Relaxed surfaces of SrNiH3 (P63/mmc)

Miller indices refer to the conventional cell with roughly a = 5.2 Å, c = 8.9 Å. A slab's termination, or an adsorbate's site, needn't be the most stable one. Unless it was free, the lattice is the bulk crystal's, which may come from another functional.

A (10-10) slab (36 H, 12 Ni and 12 Sr atoms), relaxed in r2SCAN with the first 22 atoms held:
60
Lattice="5.1917 0 0 0 8.7522 0 0 0 28.8884" pbc="T T F"
H 1.102 6.564 12.196
H 4.09 6.564 12.196
Sr 0 2.188 12.832
Ni 0 5.347 12.832
Ni 0 7.781 12.832
H 2.596 2.188 13.059
H 1.298 0 13.582
H 3.894 0 13.582
H 1.298 4.376 13.582
H 3.894 4.376 13.582
H 0 6.564 14.105
Ni 2.596 0.971 14.331
Ni 2.596 3.405 14.331
Sr 2.596 6.564 14.331
H 1.494 2.188 14.967
H 3.698 2.188 14.967
Sr 0 0 15.83
H 2.596 0 15.83
Sr 0 4.376 15.83
H 2.596 4.376 15.83
H 1.494 6.564 16.692
H 3.698 6.564 16.692
H 2.115 6.564 7.614
Sr 2.587 2.188 8.257
H 0.001 2.188 8.623
Ni 2.598 5.373 8.67
Ni 2.598 7.755 8.67
H 3.815 0.044 9.125
H 1.336 0.066 9.118
H 1.336 4.311 9.118
H 3.815 4.333 9.125
Sr 0.02 6.564 9.46
Ni 0.007 0.973 9.814
Ni 0.007 3.403 9.814
H 2.662 6.564 9.872
H 1.087 2.188 10.44
H 4.123 2.188 10.428
H 5.188 0.019 11.306
H 5.188 4.357 11.306
Sr 2.594 4.4 11.358
Sr 2.594 8.729 11.358
Sr 2.564 2.188 17.33
Ni 2.605 5.342 17.335
Ni 2.605 7.787 17.335
H 5.145 2.188 17.729
H 1.34 4.382 18.045
H 1.34 8.746 18.045
H 3.849 0.021 18.057
H 3.849 4.355 18.057
H 2.649 6.564 18.566
Sr 0.06 6.564 18.811
Ni 5.116 0.971 18.911
Ni 5.116 3.405 18.911
H 3.982 2.188 19.541
H 1.023 2.188 19.557
H 5.095 4.445 20.154
H 5.095 8.683 20.154
Sr 2.507 0.026 20.271
Sr 2.507 4.35 20.271
H 1.835 6.564 21.019

A (10-10) slab (36 H, 12 Ni and 12 Sr atoms), relaxed in r2SCAN with the first 20 atoms held:
60
Lattice="5.1917 0 0 0 8.7522 0 0 0 28.0259" pbc="T T F"
H 1.102 6.564 12.196
H 4.09 6.564 12.196
Sr 0 2.188 12.832
Ni 0 5.347 12.832
Ni 0 7.781 12.832
H 2.596 2.188 13.059
H 1.298 0 13.582
H 3.894 0 13.582
H 1.298 4.376 13.582
H 3.894 4.376 13.582
H 0 6.564 14.105
Ni 2.596 0.971 14.331
Ni 2.596 3.405 14.331
Sr 2.596 6.564 14.331
H 1.494 2.188 14.967
H 3.698 2.188 14.967
Sr 0 0 15.83
H 2.596 0 15.83
Sr 0 4.376 15.83
H 2.596 4.376 15.83
H 1.698 6.564 7.881
H 3.494 6.564 7.881
Sr 2.596 2.188 8.234
H 0 2.188 8.607
Ni 2.596 5.387 8.612
Ni 2.596 7.742 8.612
H 1.361 0.027 9.068
H 3.83 0.027 9.068
H 1.361 4.349 9.068
H 3.83 4.349 9.068
Sr 0 6.564 9.655
Ni 0 0.976 9.801
Ni 0 3.4 9.801
H 2.596 6.564 9.945
H 1.092 2.188 10.426
H 4.1 2.188 10.426
H 0 0.028 11.285
H 0 4.348 11.285
Sr 2.596 4.383 11.34
Sr 2.596 8.745 11.34
H 1.497 6.564 16.721
H 3.694 6.564 16.721
Sr 2.596 2.188 17.317
Ni 2.596 5.345 17.355
Ni 2.596 7.784 17.355
H 0 2.188 17.672
H 1.344 0.01 18.059
H 3.848 0.01 18.059
H 1.344 4.366 18.059
H 3.848 4.366 18.059
H 2.596 6.564 18.683
Sr 0 6.564 18.776
Ni 0 0.973 18.885
Ni 0 3.403 18.885
H 1.115 2.188 19.523
H 4.077 2.188 19.523
H 0 4.448 20.114
H 0 8.68 20.114
Sr 2.596 0.091 20.304
Sr 2.596 4.285 20.304

A (21-30) slab (84 H, 28 Ni and 28 Sr atoms), relaxed in r2SCAN:
140
Lattice="8.7522 0 0 0 13.7359 0 0 0 27.2956" pbc="T T F"
H 6.464 2.546 7.568
Sr 5.013 4.842 7.694
H 0.138 12.096 7.905
H 6.435 10.494 7.99
Sr 2.024 2.072 8.118
H 2.137 8.923 8.369
H 4.282 0.612 8.543
H 8.697 0.679 8.644
Ni 5.317 1.959 8.564
H 2.726 4.547 8.605
H 4.446 7.192 8.628
Sr 6.573 12.869 8.594
Ni 7.667 2.005 8.652
H 8.593 7.288 8.824
H 2.285 11.878 8.933
Sr 8.672 9.811 9.039
Ni 0.934 12.9 8.957
Sr 4.347 9.767 9.1
Ni 3.379 13.048 9.108
H 6.573 6.063 9.176
H 4.41 3.028 9.425
H 8.73 2.984 9.511
H 6.474 1.507 9.74
Sr 2.099 6.865 9.71
H 2.009 0.077 9.773
H 6.522 8.037 9.783
Ni 5.309 6.863 9.958
Ni 3.299 4.061 10.096
Ni 7.755 6.873 10.083
H 4.398 5.389 10.199
H 4.442 12.285 10.158
H 8.72 12.28 10.287
H 8.711 5.402 10.416
H 2.156 2.827 10.555
Ni 0.901 3.934 10.659
Sr 6.596 3.941 10.655
H 6.562 10.967 10.668
H 2.156 9.224 11.012
Sr 8.707 1.005 11.147
H 4.356 7.846 11.059
H 8.705 7.863 11.148
Sr 4.373 1.058 11.161
H 2.2 4.787 11.226
H 6.567 6.508 11.16
H 6.555 12.995 11.393
Sr 2.184 11.728 11.586
Ni 5.344 11.78 11.569
Ni 7.786 11.753 11.609
H 4.383 10.292 11.834
H 8.733 10.285 11.9
H 0.021 3.467 12.054
Ni 3.385 8.796 12.144
H 4.488 3.392 12.213
Ni 0.953 8.842 12.206
Sr 6.551 8.858 12.214
H 2.168 7.553 12.422
H 6.599 2.125 12.494
H 2.161 0.414 12.694
H 0.013 12.725 12.738
H 4.408 12.731 12.722
Sr 4.337 5.875 12.781
H 6.598 11.36 12.793
Sr 0.019 5.927 12.877
H 6.644 4.225 13.214
H 2.187 9.642 13.152
Sr 2.225 2.984 13.342
Ni 5.394 2.956 13.45
Ni 7.829 2.969 13.418
H 0.028 1.528 13.628
H 4.367 8.308 13.624
H 4.404 1.415 13.668
H 8.744 8.371 13.672
Ni 1.017 13.724 13.846
Ni 3.453 13.71 13.878
Sr 6.601 13.696 13.954
H 6.564 7.038 14.143
H 2.267 12.454 14.081
Sr 4.395 10.752 14.419
H 2.222 5.319 14.502
Sr 8.713 10.804 14.515
H 6.537 2.529 14.602
H 0.032 3.948 14.574
H 4.389 3.954 14.558
H 2.223 0.818 14.802
H 6.544 9.126 14.873
Sr 2.175 7.821 15.082
Ni 5.329 7.837 15.09
H 0.112 13.287 15.082
Ni 7.761 7.883 15.151
H 4.397 13.212 15.242
H 4.357 6.395 15.395
H 0.007 6.387 15.462
Ni 0.968 4.899 15.727
Ni 3.41 4.926 15.687
Sr 6.56 4.951 15.71
H 2.179 3.685 15.903
Sr 4.33 1.939 16.148
Sr 8.749 1.886 16.134
H 4.329 8.816 16.147
H 2.191 10.172 16.135
H 6.576 11.893 16.069
H 8.732 8.834 16.237
H 6.533 7.456 16.284
H 2.186 5.713 16.628
Sr 2.22 12.738 16.641
Ni 5.277 12.745 16.637
H 6.532 0.116 16.741
H 4.335 11.277 16.88
H 4.344 4.399 17.009
H 0.066 4.394 17.137
H 0.022 11.29 17.097
Ni 3.379 9.806 17.213
Ni 7.675 12.619 17.199
Ni 0.933 9.816 17.337
H 6.385 2.866 17.523
H 2.146 8.642 17.513
H 2.098 1.436 17.556
Sr 6.475 9.814 17.586
H 4.354 13.696 17.785
H 0.034 13.651 17.871
H 2.197 10.617 18.119
Ni 7.755 3.631 18.187
Sr 8.723 6.913 18.196
Ni 5.31 3.779 18.338
Sr 4.296 6.868 18.257
H 6.661 4.802 18.363
H 4.217 9.391 18.471
Ni 3.291 0.939 18.644
Ni 0.941 0.985 18.732
H 4.321 2.265 18.652
Sr 2.197 3.81 18.702
H 0.07 9.487 18.668
H 7.102 12.132 18.69
H 8.659 2.331 18.752
H 6.513 7.756 18.927
Sr 6.4 0.871 19.178
H 2.059 6.185 19.306
H 4.514 4.584 19.39
Sr 0.637 11.838 19.602
H 2.088 0.397 19.727

A (11-20) slab (48 H, 16 Ni and 16 Sr atoms), relaxed in r2SCAN:
80
Lattice="8.7522 0 0 0 8.9922 0 0 0 25.7833" pbc="T T F"
H 4.298 2.199 7.991
H 8.674 6.793 7.991
H 6.589 1.206 8.094
H 2.213 7.786 8.094
Sr 2.231 1.205 8.857
Sr 6.608 7.787 8.857
H 8.626 0.374 9.007
Sr 0.041 4.508 8.977
Sr 4.417 4.484 8.977
H 4.249 8.618 9.007
Ni 5.359 1.731 9.078
H 6.758 2.962 9.116
H 2.381 6.03 9.116
Ni 0.983 7.262 9.078
Ni 7.716 1.637 9.22
Ni 3.34 7.356 9.22
H 6.397 0.972 10.195
H 2.021 8.02 10.195
H 0.001 2.297 10.336
H 4.382 2.3 10.336
H 0.006 6.692 10.336
H 4.377 6.695 10.336
H 2.217 3.575 10.378
H 6.593 5.418 10.378
H 2.182 1.68 11.512
Ni 0.996 2.993 11.534
Ni 5.373 5.999 11.534
H 6.558 7.312 11.512
Sr 0.015 0.001 11.59
Sr 4.391 -0.001 11.59
Ni 3.411 2.973 11.56
H 0.022 4.47 11.563
H 4.398 4.522 11.563
Ni 7.787 6.019 11.56
Sr 6.571 3.055 11.677
Sr 2.194 5.937 11.677
H 2.208 3.593 12.653
H 6.584 5.399 12.653
H 0 2.235 12.92
H 4.376 2.261 12.864
H 0 6.732 12.864
H 4.376 6.757 12.92
H 6.584 0.903 13.131
H 2.208 8.089 13.131
Sr 2.194 1.441 14.107
Sr 6.571 7.551 14.107
H 4.398 0.026 14.221
Ni 5.373 1.503 14.249
Ni 7.787 1.523 14.223
Sr 0.015 4.497 14.193
Sr 4.391 4.496 14.193
Ni 0.996 7.49 14.249
Ni 3.411 7.469 14.223
H 0.022 8.966 14.221
H 6.558 2.816 14.271
H 2.182 6.176 14.271
H 6.593 0.922 15.405
H 0.006 2.196 15.447
H 4.377 2.199 15.448
H 0.001 6.793 15.448
H 4.382 6.796 15.447
H 2.217 8.071 15.405
H 2.021 3.524 15.589
H 6.397 5.468 15.589
Ni 3.34 2.86 16.563
Ni 7.716 6.133 16.563
H 2.381 1.534 16.667
Ni 0.983 2.766 16.706
Ni 5.359 6.227 16.706
H 6.758 7.459 16.667
Sr 0.041 0.012 16.806
H 4.249 4.122 16.777
H 8.626 4.87 16.777
Sr 4.417 8.98 16.806
Sr 6.608 3.291 16.927
Sr 2.231 5.701 16.927
H 2.213 3.29 17.689
H 6.589 5.702 17.689
H 8.674 2.297 17.792
H 4.298 6.695 17.792

A (10-11) slab (36 H, 12 Ni and 12 Sr atoms), relaxed in r2SCAN with the first 25 atoms held:
60
Lattice="5.1917 0 0 2.5958 9.8395 0 0 0 27.0645" pbc="T T F"
Sr 5.192 4.469 11.366
Sr 2.596 1.838 11.699
H 5.192 1.838 11.699
H 3.894 6.758 11.699
H 6.49 6.758 11.699
Sr 2.596 9.046 12.033
H 5.192 8.943 12.234
Ni 5.192 7.279 12.809
Ni 5.192 2.017 13.476
H 1.102 3.39 13.466
H 4.09 3.39 13.466
H 1.298 0.811 13.699
H 3.894 0.811 13.699
Sr 2.596 5.731 13.699
H 5.192 5.731 13.699
H 4.09 8.071 13.932
H 6.294 8.071 13.932
Ni 5.192 9.444 13.922
Ni 5.192 4.182 14.588
H 5.192 2.518 15.164
Sr 2.596 2.415 15.365
H 1.298 4.703 15.699
H 3.894 4.703 15.699
Sr 2.596 9.623 15.699
H 5.192 9.623 15.699
H 2.596 3.691 7.802
Sr 5.192 4.074 7.786
H 3.763 8.874 7.946
H 6.62 8.874 7.946
Sr 2.596 1.144 7.968
H 5.192 1.69 8.12
Ni 2.596 9.297 8.919
Ni 2.596 4.075 9.403
H 1.485 5.435 9.448
H 3.707 5.435 9.448
Sr 5.192 7.677 9.597
H 1.293 2.903 9.719
H 3.898 2.903 9.719
H 1.032 0.326 9.841
H 4.159 0.326 9.841
Ni 5.192 1.778 9.806
H 2.596 7.732 9.878
Ni 2.596 6.216 10.603
H 2.596 4.637 11.144
H 2.596 6.865 16.051
Sr 5.192 6.987 16.078
Ni 2.596 5.182 16.793
Ni 5.192 9.774 17.391
H 1.456 1.249 17.539
H 3.736 1.249 17.539
H 2.596 3.631 17.582
Ni 2.596 7.419 17.654
H 3.839 8.548 17.653
H 6.544 8.548 17.653
H 3.604 6.073 17.836
H 6.78 6.073 17.836
Sr 5.192 3.838 18.056
Ni 2.596 2.082 18.405
Sr 5.192 0.195 19.335
H 2.596 2.67 19.812

A (10-12) slab (48 H, 16 Ni and 16 Sr atoms), relaxed in r2SCAN:
80
Lattice="5.1917 0 0 0 12.5483 0 0 0 27.9437" pbc="T T F"
H 0.913 4.723 7.735
H 4.111 10.971 7.863
Ni 0.133 5.854 8.457
H 1.087 7.255 8.485
H 4.215 7.112 8.587
Sr 2.594 0.283 8.764
Sr 2.631 9.205 8.934
H 5.162 0.291 9.003
Ni 5.068 11.125 9.105
Sr 0.029 2.978 9.259
H 2.631 2.782 9.351
H 0.017 9.477 9.367
Sr 2.594 5.563 9.693
Ni 0.019 7.817 9.679
H 5.064 5.268 9.869
H 1.035 11.441 10.199
H 3.958 11.484 10.353
Ni 0.021 0.298 10.745
H 1.3 7.833 10.816
H 3.887 7.853 10.832
H 1.3 1.415 10.913
H 3.936 1.445 10.917
Ni 2.613 2.608 10.979
H 1.514 3.903 11.417
H 3.68 3.922 11.453
Sr 0.006 9.811 11.901
Ni 2.599 7.868 12.01
H 2.598 9.627 12.071
H 2.599 6.097 12.332
Sr 5.191 6.092 12.308
Sr 2.624 12.376 12.447
H 0.041 12.404 12.471
Ni 2.592 4.314 12.742
H 2.602 2.607 12.768
Sr 0.013 2.447 12.978
H 1.5 8.209 13.328
H 3.725 8.245 13.355
Ni 2.615 9.537 13.772
H 1.318 4.499 13.957
H 3.914 4.488 13.987
H 1.329 10.756 13.971
H 3.925 10.78 13.973
Ni 0.019 11.999 14.171
H 1.129 0.742 14.588
H 4.095 0.778 14.615
Sr 2.609 6.54 14.965
Ni 5.188 4.673 15.202
H 0.006 6.38 15.176
H 2.636 9.131 15.473
Sr 0.028 9.159 15.496
H 0.003 2.889 15.612
Sr 2.595 2.895 15.635
Ni 0.003 1.119 15.934
H 0.002 11.908 15.873
Sr 2.602 11.724 16.043
H 1.084 5.065 16.491
H 4.109 5.084 16.526
Ni 0.017 6.379 16.965
H 1.34 7.542 17.026
H 3.895 7.572 17.031
H 1.291 1.134 17.111
H 3.896 1.154 17.127
Ni 2.617 8.689 17.199
H 1.362 10.051 17.59
H 3.631 10.094 17.745
H 2.468 3.719 18.075
Ni 2.615 1.17 18.264
Sr 5.189 3.424 18.251
H 0.035 6.204 18.593
H 2.613 12.059 18.576
Sr 2.625 6.009 18.685
Ni 2.472 10.41 18.839
H 2.566 8.696 18.941
Sr 0.035 12.33 19.009
Sr 5.189 8.704 19.18
H 1.619 1.875 19.356
H 3.683 1.732 19.459
Ni 2.729 3.133 19.486
H 1.515 10.564 20.081
H 3.509 4.264 20.209

A (20-21) slab (60 H, 20 Ni and 20 Sr atoms), relaxed in r2SCAN with the first 36 atoms held:
100
Lattice="5.1917 0 0 2.5958 18.0725 0 0 0 26.6498" pbc="T T F"
Ni 2.596 15.641 11.269
Ni 5.192 11.03 11.632
H 4.09 9.692 11.945
H 6.294 9.692 11.945
Sr 5.192 0.628 12.055
Sr 2.596 7.358 12.236
H 5.192 7.358 12.236
H 2.596 14.145 12.199
H 3.894 16.395 12.236
H 6.49 16.395 12.236
H 2.596 0.572 12.274
Sr 5.192 14.089 12.418
H 1.102 5.025 12.527
H 4.09 5.025 12.527
Ni 5.192 3.687 12.841
Ni 5.192 17.149 13.204
H 1.298 2.561 13.325
H 3.894 2.561 13.325
Sr 2.596 11.597 13.325
H 5.192 11.597 13.325
Ni 5.192 6.045 13.446
Ni 2.596 1.434 13.809
H 1.494 0.097 14.123
H 3.698 0.097 14.123
Sr 5.192 9.105 14.232
H 5.192 4.55 14.376
H 1.298 6.799 14.414
H 3.894 6.799 14.414
Sr 2.596 15.835 14.414
H 5.192 15.835 14.414
H 2.596 9.049 14.451
Sr 2.596 4.493 14.595
H 4.09 13.502 14.705
H 6.294 13.502 14.705
Ni 5.192 12.164 15.018
Ni 2.596 7.553 15.381
Sr 2.629 1.886 7.776
Sr 5.215 8.241 7.83
H 6.634 17.704 7.986
H 5.149 1.745 8.098
H 2.618 8.489 8.083
H 1.628 6.068 8.265
H 3.663 6.085 8.267
Ni 2.663 4.846 8.781
Ni 4.968 0.371 9.035
H 1.433 3.761 9.031
H 3.906 3.756 9.018
Ni 2.625 7.212 9.047
Sr 5.194 12.805 9.026
H 2.599 12.612 9.174
Ni 5.323 2.715 9.447
H 0.957 1.22 9.768
H 3.723 1.059 9.915
Sr 2.603 10.212 9.91
Sr 5.168 16.87 9.94
H 5.198 10.202 10.043
H 1.255 7.941 10.053
H 3.966 7.942 10.052
H 2.565 17.083 10.068
Sr 5.232 5.614 10.232
H 2.636 5.761 10.202
H 3.697 14.642 10.347
H 6.668 14.646 10.346
Ni 2.592 13.299 10.637
Ni 5.199 8.686 10.993
H 5.259 3.166 11.142
Sr 2.644 3.105 11.197
H 3.943 12.154 11.178
H 6.449 12.158 11.176
H 2.663 1.941 15.522
Sr 5.239 1.992 15.463
H 3.922 11.037 15.468
H 6.468 11.034 15.469
Ni 5.196 14.509 15.617
Ni 2.595 9.916 16.031
H 1.475 8.561 16.308
H 3.703 8.567 16.309
H 2.647 17.593 16.291
Sr 5.24 17.498 16.549
H 2.565 6.113 16.58
H 5.198 12.878 16.566
H 3.876 15.254 16.568
H 6.566 15.263 16.585
H 1.124 4.061 16.743
Sr 5.167 6.317 16.711
Sr 2.604 13.086 16.81
H 3.544 3.883 16.885
Ni 2.721 2.4 17.224
Ni 2.633 16.125 17.29
H 2.599 10.643 17.512
Ni 2.368 4.749 17.615
Sr 5.195 10.368 17.551
H 1.327 1.393 17.684
H 4.026 1.389 17.677
Ni 0.072 0.319 17.869
H 3.55 17.07 18.284
H 6.943 17.094 18.293
H 2.553 3.385 18.562
H 1.451 5.505 18.661
Sr 5.23 3.234 18.902

A (10-13) slab (60 H, 20 Ni and 20 Sr atoms), relaxed in r2SCAN with the first 32 atoms held:
100
Lattice="5.1917 0 0 2.5958 16.0791 0 0 0 27.6367" pbc="T T F"
Sr 2.596 4.698 11.717
H 5.192 4.508 11.84
Ni 5.192 10.189 11.92
H 4.09 11.385 12.595
H 6.294 11.385 12.595
H 2.596 7.146 12.737
Sr 5.192 7.146 12.737
H 3.894 15.186 12.737
H 6.49 15.186 12.737
H 1.102 2.907 12.879
H 4.09 2.907 12.879
Ni 5.192 4.103 13.554
H 5.192 9.784 13.634
Sr 2.596 9.594 13.757
H 1.298 5.26 13.961
H 3.894 5.26 13.961
Ni 5.192 11.514 13.962
Sr 2.596 13.3 13.961
H 5.192 13.3 13.961
Ni 5.192 15.085 13.959
Sr 5.192 0.926 14.165
H 2.596 0.736 14.288
Ni 2.596 6.417 14.367
H 1.494 7.614 15.042
H 3.698 7.614 15.042
Sr 2.596 3.374 15.184
H 5.192 3.374 15.184
H 3.894 11.414 15.184
H 6.49 11.414 15.184
H 4.09 15.214 15.327
H 6.294 15.214 15.327
Ni 2.596 0.331 16.002
Sr 5.452 14.187 7.73
H 1.539 2.991 7.929
H 2.778 14.668 7.854
H 1.459 6.622 8.087
H 3.752 6.616 8.089
H 6.182 10.709 8.138
H 4.035 10.668 8.208
Sr 5.35 1.088 8.831
Sr 5.229 4.749 8.811
Ni 5.109 11.572 8.825
H 2.788 1.353 8.887
Sr 5.175 8.508 9.009
Ni 2.592 2.922 9.146
Ni 2.604 6.592 9.15
H 3.995 12.76 9.129
H 2.641 4.565 9.179
H 6.242 12.562 9.194
Ni 2.961 14.28 9.411
H 2.584 8.433 9.533
H 4.275 15.182 9.707
H 6.921 15.246 10.122
H 3.889 2.881 10.244
Sr 2.554 10.938 10.178
H 1.243 2.848 10.353
H 1.556 6.729 10.388
H 3.642 6.741 10.39
H 5.141 10.821 10.406
Ni 2.592 7.976 11.143
H 2.746 13.697 11.075
Sr 5.253 13.378 11.316
Sr 2.617 0.949 11.46
H 5.19 0.978 11.521
Ni 5.214 2.783 11.506
H 3.882 9.041 11.559
H 6.485 9.041 11.555
Ni 2.559 15.289 11.581
H 2.6 6.02 16.055
Sr 5.195 5.84 16.159
H 1.273 1.473 16.438
H 3.907 1.468 16.443
Ni 2.603 7.737 16.44
H 2.603 9.543 16.394
Sr 5.199 9.527 16.425
Ni 2.611 11.268 16.377
H 2.628 13.095 16.561
Sr 5.222 13.221 16.637
Ni 5.192 2.609 16.847
H 1.199 3.922 17.417
H 4.004 3.911 17.416
H 5.12 15.717 17.542
H 1.348 7.648 17.61
H 3.86 7.646 17.61
H 3.659 11.54 17.761
H 6.8 11.536 17.758
Sr 2.55 15.696 17.827
Ni 2.627 12.752 18.234
Ni 5.196 4.17 18.559
H 5.2 2.516 18.725
Ni 5.199 7.56 18.667
H 3.914 13.789 18.742
Sr 2.602 2.072 18.784
H 6.574 13.682 18.774
H 5.196 5.815 18.891
Sr 2.6 5.806 18.984
Ni 5.174 14.888 19.005
Sr 2.608 9.582 19.111
H 5.206 8.952 19.374
H 6.012 16.006 19.695
